Relaxed structures from a DFT study of Mo(CH2CHCHCH2) adsorbed on Mo(110)

They can include metastable forms and reference structures, such as a clean host or a free molecule. Learned potentials proposed many of the starting structures, and made any amorphous part.

A slab (C4H6Mo65), relaxed in rev-vdW-DF2 with the first 32 atoms held:
75
Lattice="10.9074 0 0 -3.6358 10.2836 0 0 0 22.5" pbc="T T F"
Mo 0 0 6
Mo 2.727 0 6
Mo 5.454 0 6
Mo 8.181 0 6
Mo -0.909 2.571 6
Mo 1.818 2.571 6
Mo 4.545 2.571 6
Mo 7.272 2.571 6
Mo -1.818 5.142 6
Mo 0.909 5.142 6
Mo 3.636 5.142 6
Mo 6.363 5.142 6
Mo -2.727 7.713 6
Mo 0 7.713 6
Mo 2.727 7.713 6
Mo 5.454 7.713 6
Mo 0.909 1.285 8.226
Mo 3.636 1.285 8.226
Mo 6.363 1.285 8.226
Mo 9.089 1.285 8.226
Mo 0 3.856 8.226
Mo 2.727 3.856 8.226
Mo 5.454 3.856 8.226
Mo 8.181 3.856 8.226
Mo -0.909 6.427 8.226
Mo 1.818 6.427 8.226
Mo 4.545 6.427 8.226
Mo 7.272 6.427 8.226
Mo -1.818 8.998 8.226
Mo 0.909 8.998 8.226
Mo 3.636 8.998 8.226
Mo 6.363 8.998 8.226
Mo -0.893 2.594 10.428
Mo 6.353 5.129 10.447
Mo -2.726 7.736 10.445
Mo 2.71 7.693 10.426
Mo 4.558 10.277 10.449
Mo 0.001 0.011 10.471
Mo 1.828 2.567 10.474
Mo 4.553 2.559 10.467
Mo 7.281 2.576 10.47
Mo 0.909 5.141 10.458
Mo 3.642 5.132 10.472
Mo 9.072 5.158 10.474
Mo -0.006 7.712 10.46
Mo 5.456 7.7 10.488
Mo -0.903 10.281 10.474
Mo 1.811 10.276 10.463
Mo 0.939 1.285 12.605
Mo 3.663 1.298 12.634
Mo -0.002 3.834 12.592
Mo 8.229 3.822 12.607
Mo 2.718 3.856 12.589
Mo -0.867 6.409 12.593
Mo 1.82 6.435 12.592
Mo 4.477 6.436 12.603
Mo -1.807 8.981 12.608
Mo 0.886 9.016 12.616
Mo 3.606 9.009 12.641
Mo 6.336 1.309 12.657
Mo 9.093 1.278 12.652
Mo 5.519 3.862 12.655
Mo 7.275 6.404 12.712
Mo 6.398 8.96 12.77
C 5.795 5.728 14.418
Mo 4.577 10.244 14.467
H 4.859 6.304 14.715
H 5.689 4.69 14.824
C 7.241 7.807 14.79
C 7.062 6.357 14.854
H -2.657 8.12 15.094
C 6.204 8.81 15.095
H 7.766 5.775 15.453
H 5.303 8.354 15.572
H 6.625 9.638 15.698

A slab (C4H6Mo65), relaxed in rev-vdW-DF2 with the first 32 atoms held:
75
Lattice="10.9074 0 0 -3.6358 10.2836 0 0 0 22.5" pbc="T T F"
Mo 0 0 6
Mo 2.727 0 6
Mo 5.454 0 6
Mo 8.181 0 6
Mo -0.909 2.571 6
Mo 1.818 2.571 6
Mo 4.545 2.571 6
Mo 7.272 2.571 6
Mo -1.818 5.142 6
Mo 0.909 5.142 6
Mo 3.636 5.142 6
Mo 6.363 5.142 6
Mo -2.727 7.713 6
Mo 0 7.713 6
Mo 2.727 7.713 6
Mo 5.454 7.713 6
Mo 0.909 1.285 8.226
Mo 3.636 1.285 8.226
Mo 6.363 1.285 8.226
Mo 9.089 1.285 8.226
Mo 0 3.856 8.226
Mo 2.727 3.856 8.226
Mo 5.454 3.856 8.226
Mo 8.181 3.856 8.226
Mo -0.909 6.427 8.226
Mo 1.818 6.427 8.226
Mo 4.545 6.427 8.226
Mo 7.272 6.427 8.226
Mo -1.818 8.998 8.226
Mo 0.909 8.998 8.226
Mo 3.636 8.998 8.226
Mo 6.363 8.998 8.226
Mo 8.197 0.02 10.428
Mo 0.892 5.117 10.434
Mo 2.74 7.707 10.448
Mo -0.919 10.274 10.443
Mo 5.456 0.012 10.471
Mo -0.908 2.571 10.465
Mo 1.819 2.559 10.472
Mo 4.534 2.564 10.455
Mo 7.262 2.579 10.47
Mo 3.641 5.132 10.487
Mo 9.077 5.139 10.466
Mo 6.352 5.164 10.46
Mo -0.013 7.711 10.461
Mo 5.459 7.73 10.466
Mo 8.178 7.711 10.463
Mo -3.625 10.282 10.475
Mo 0.926 1.29 12.602
Mo 6.413 1.253 12.616
Mo 9.082 1.281 12.59
Mo 0.004 3.884 12.598
Mo 2.664 3.924 12.637
Mo 8.21 3.851 12.604
Mo 7.259 6.415 12.613
Mo -0.952 6.451 12.617
Mo 1.774 6.472 12.645
Mo -1.803 9.007 12.629
Mo 0.849 9.013 12.636
Mo 3.643 8.984 12.639
Mo 6.393 8.984 12.608
Mo 3.656 1.297 12.652
Mo 5.466 3.814 12.693
Mo 4.573 6.39 12.793
C 5.106 2.179 14.377
Mo 2.777 7.676 14.454
C 4.202 4.517 14.558
H 4.089 1.726 14.663
H 3.15 4.09 14.677
H 5.893 1.519 14.822
C 5.266 3.57 14.838
C 4.302 5.93 15.013
H 6.073 3.83 15.528
H 5.226 6.152 15.566
H 3.433 6.153 15.708

A slab (C4H6Mo65), relaxed in rev-vdW-DF2 with the first 32 atoms held:
75
Lattice="10.9074 0 0 -3.6358 10.2836 0 0 0 22.5" pbc="T T F"
Mo 0 0 6
Mo 2.727 0 6
Mo 5.454 0 6
Mo 8.181 0 6
Mo -0.909 2.571 6
Mo 1.818 2.571 6
Mo 4.545 2.571 6
Mo 7.272 2.571 6
Mo -1.818 5.142 6
Mo 0.909 5.142 6
Mo 3.636 5.142 6
Mo 6.363 5.142 6
Mo -2.727 7.713 6
Mo 0 7.713 6
Mo 2.727 7.713 6
Mo 5.454 7.713 6
Mo 0.909 1.285 8.226
Mo 3.636 1.285 8.226
Mo 6.363 1.285 8.226
Mo 9.089 1.285 8.226
Mo 0 3.856 8.226
Mo 2.727 3.856 8.226
Mo 5.454 3.856 8.226
Mo 8.181 3.856 8.226
Mo -0.909 6.427 8.226
Mo 1.818 6.427 8.226
Mo 4.545 6.427 8.226
Mo 7.272 6.427 8.226
Mo -1.818 8.998 8.226
Mo 0.909 8.998 8.226
Mo 3.636 8.998 8.226
Mo 6.363 8.998 8.226
Mo 1.834 2.567 10.433
Mo 3.644 5.151 10.423
Mo 7.245 10.247 10.439
Mo 5.449 0.002 10.461
Mo 8.166 0 10.459
Mo 4.537 2.589 10.477
Mo 7.266 2.57 10.454
Mo 9.993 2.568 10.458
Mo -1.804 5.143 10.464
Mo 0.929 5.131 10.485
Mo 6.368 5.147 10.471
Mo -2.712 7.699 10.464
Mo -0.003 7.713 10.453
Mo 2.731 7.714 10.466
Mo 5.466 7.712 10.452
Mo -0.922 10.274 10.464
Mo 0.877 1.248 12.571
Mo 6.38 1.293 12.636
Mo 9.054 1.299 12.624
Mo 5.548 3.836 12.628
Mo 8.265 3.826 12.607
Mo -0.908 6.411 12.631
Mo 4.539 6.415 12.642
Mo 7.289 6.403 12.628
Mo 1.754 6.496 12.623
Mo -1.801 8.993 12.628
Mo 0.911 9.009 12.619
Mo 3.625 9.025 12.596
Mo 6.362 9.018 12.56
Mo 3.677 1.265 12.69
Mo 0.012 3.835 12.662
Mo 2.742 3.887 12.761
Mo 2.052 2.229 14.441
C 5.586 5.567 14.481
C 3.072 5.659 14.497
H 5.581 4.469 14.744
H 2.216 6.362 14.727
C 4.361 6.314 14.781
H 6.516 6.009 14.904
C 2.794 4.283 15.06
H 4.39 7.22 15.39
H 3.643 3.925 15.67
H 1.872 4.342 15.674

A slab (C4H6Mo65), relaxed in rev-vdW-DF2 with the first 32 atoms held:
75
Lattice="10.9074 0 0 -3.6358 10.2836 0 0 0 22.5" pbc="T T F"
Mo 0 0 6
Mo 2.727 0 6
Mo 5.454 0 6
Mo 8.181 0 6
Mo -0.909 2.571 6
Mo 1.818 2.571 6
Mo 4.545 2.571 6
Mo 7.272 2.571 6
Mo -1.818 5.142 6
Mo 0.909 5.142 6
Mo 3.636 5.142 6
Mo 6.363 5.142 6
Mo -2.727 7.713 6
Mo 0 7.713 6
Mo 2.727 7.713 6
Mo 5.454 7.713 6
Mo 0.909 1.285 8.226
Mo 3.636 1.285 8.226
Mo 6.363 1.285 8.226
Mo 9.089 1.285 8.226
Mo 0 3.856 8.226
Mo 2.727 3.856 8.226
Mo 5.454 3.856 8.226
Mo 8.181 3.856 8.226
Mo -0.909 6.427 8.226
Mo 1.818 6.427 8.226
Mo 4.545 6.427 8.226
Mo 7.272 6.427 8.226
Mo -1.818 8.998 8.226
Mo 0.909 8.998 8.226
Mo 3.636 8.998 8.226
Mo 6.363 8.998 8.226
Mo 7.252 2.553 10.446
Mo 9.089 5.115 10.43
Mo 3.657 5.161 10.434
Mo 0.012 7.734 10.446
Mo 7.271 10.259 10.442
Mo 2.712 0.005 10.475
Mo 5.448 0.001 10.476
Mo 8.179 0.001 10.472
Mo 1.804 2.583 10.458
Mo 4.545 2.576 10.471
Mo 9.999 2.558 10.464
Mo 6.364 5.138 10.469
Mo 0.908 5.15 10.478
Mo -2.712 7.701 10.476
Mo 2.731 7.71 10.459
Mo 5.458 7.709 10.466
Mo 6.338 1.293 12.617
Mo 9.072 1.272 12.598
Mo 5.474 3.845 12.621
Mo 8.176 3.825 12.585
Mo 2.744 3.852 12.646
Mo 4.538 6.42 12.597
Mo -0.922 6.465 12.642
Mo 1.853 6.452 12.591
Mo 7.239 6.473 12.631
Mo 0.938 9.01 12.583
Mo 3.653 9.002 12.606
Mo 6.378 9.008 12.598
Mo 0.903 1.296 12.665
Mo 3.65 1.284 12.663
Mo -1.827 8.978 12.672
Mo -0.035 3.917 12.824
Mo 1.626 2.728 14.46
C -1.528 4.723 14.53
C -2.037 6.119 14.505
H 8.517 4.009 14.702
H 7.763 6.194 14.728
C -1.253 7.341 14.687
H -1.869 8.226 14.957
C -0.267 4.218 15.102
H -0.322 7.313 15.263
H 0.342 4.988 15.594
H -0.43 3.328 15.743

A slab (C4H6Mo65), relaxed in rev-vdW-DF2 with the first 32 atoms held:
75
Lattice="10.9074 0 0 -3.6358 10.2836 0 0 0 22.5" pbc="T T F"
Mo 0 0 6
Mo 2.727 0 6
Mo 5.454 0 6
Mo 8.181 0 6
Mo -0.909 2.571 6
Mo 1.818 2.571 6
Mo 4.545 2.571 6
Mo 7.272 2.571 6
Mo -1.818 5.142 6
Mo 0.909 5.142 6
Mo 3.636 5.142 6
Mo 6.363 5.142 6
Mo -2.727 7.713 6
Mo 0 7.713 6
Mo 2.727 7.713 6
Mo 5.454 7.713 6
Mo 0.909 1.285 8.226
Mo 3.636 1.285 8.226
Mo 6.363 1.285 8.226
Mo 9.089 1.285 8.226
Mo 0 3.856 8.226
Mo 2.727 3.856 8.226
Mo 5.454 3.856 8.226
Mo 8.181 3.856 8.226
Mo -0.909 6.427 8.226
Mo 1.818 6.427 8.226
Mo 4.545 6.427 8.226
Mo 7.272 6.427 8.226
Mo -1.818 8.998 8.226
Mo 0.909 8.998 8.226
Mo 3.636 8.998 8.226
Mo 6.363 8.998 8.226
Mo 8.198 0.022 10.433
Mo 0.891 5.115 10.434
Mo 2.718 7.72 10.448
Mo 8.183 7.701 10.45
Mo 2.746 -0.001 10.462
Mo 5.461 0.01 10.475
Mo 1.828 2.559 10.474
Mo 4.555 2.572 10.452
Mo 7.264 2.576 10.472
Mo 9.99 2.576 10.458
Mo 3.632 5.125 10.466
Mo 6.361 5.142 10.467
Mo 9.085 5.143 10.473
Mo -0.012 7.707 10.477
Mo 5.465 7.725 10.46
Mo -3.617 10.278 10.473
Mo 0.84 1.339 12.607
Mo 6.333 1.298 12.62
Mo 9.073 1.271 12.586
Mo 2.753 3.849 12.601
Mo 0.015 3.865 12.595
Mo 5.453 3.851 12.632
Mo 8.178 3.853 12.6
Mo -0.919 6.417 12.616
Mo 4.592 6.387 12.648
Mo 7.25 6.429 12.611
Mo 3.654 8.991 12.632
Mo 6.365 8.969 12.61
Mo 3.643 1.238 12.653
Mo 1.854 6.402 12.651
Mo -1.798 9.03 12.704
Mo 0.923 8.95 12.789
C 2.095 0.436 14.378
Mo 2.761 7.703 14.46
H 3.08 0.927 14.683
C -0.607 8.408 14.726
H 1.272 1.104 14.759
C -1.719 9.337 14.842
H -0.856 7.361 14.991
C 0.789 8.784 15.054
H -2.592 9.071 15.442
H 0.907 9.769 15.523
H 1.189 8.006 15.779
